Relaxed crystal structures

Gd3Rh4As4 (Pmmm), relaxed in r2SCAN:
{"group": "Pmmm", "cell": {"a": 3.967, "b": 4.213, "c": 12.455}, "sites": [["Gd", "1a", 0, 0, 0], ["Gd", "2r", 0, 0.5, 0.2999], ["Rh", "1c", 0, 0, 0.5], ["Rh", "1h", 0.5, 0.5, 0.5], ["Rh", "2s", 0.5, 0, 0.1885], ["As", "2s", 0.5, 0, 0.3796], ["As", "2t", 0.5, 0.5, 0.1026]]}

RhCuAs (P4/nmm), relaxed in r2SCAN:
{"group": "P4/nmm", "origin": 2, "cell": {"a": 3.594, "c": 6.483}, "sites": [["Cu", "2a", 0.75, 0.25, 0], ["Rh", "2c", 0.25, 0.25, 0.3609], ["As", "2c", 0.25, 0.25, 0.7278]]}

NiRh3As2 (P-4m2), relaxed in r2SCAN:
{"group": "P-4m2", "cell": {"a": 3.649, "c": 6.254}, "sites": [["Ni", "1a", 0, 0, 0], ["Rh", "1b", 0.5, 0.5, 0], ["Rh", "2g", 0, 0.5, 0.3702], ["As", "2g", 0, 0.5, 0.7445]]}

Ni3RhAs2 (P4mm), relaxed in r2SCAN:
{"group": "P4mm", "cell": {"a": 3.576, "c": 6.024}, "sites": [["Ni", "2c", 0.5, 0, 0], ["Rh", "1a", 0, 0, 0.3641], ["As", "1a", 0, 0, 0.7521], ["Ni", "1b", 0.5, 0.5, 0.6445], ["As", "1b", 0.5, 0.5, 0.2634]]}

RhIrAs (F-43m), relaxed in r2SCANh:
{"group": "F-43m", "cell": {"a": 5.686}, "sites": [["As", "4a", 0, 0, 0], ["Rh", "4c", 0.25, 0.25, 0.25], ["Ir", "4d", 0.75, 0.75, 0.75]]}

La3Rh4As4 (Pmmm), relaxed in r2SCAN:
{"group": "Pmmm", "cell": {"a": 4.126, "b": 4.282, "c": 12.644}, "sites": [["La", "1a", 0, 0, 0], ["La", "2r", 0, 0.5, 0.2991], ["Rh", "1c", 0, 0, 0.5], ["Rh", "1h", 0.5, 0.5, 0.5], ["Rh", "2s", 0.5, 0, 0.1911], ["As", "2s", 0.5, 0, 0.3833], ["As", "2t", 0.5, 0.5, 0.1039]]}
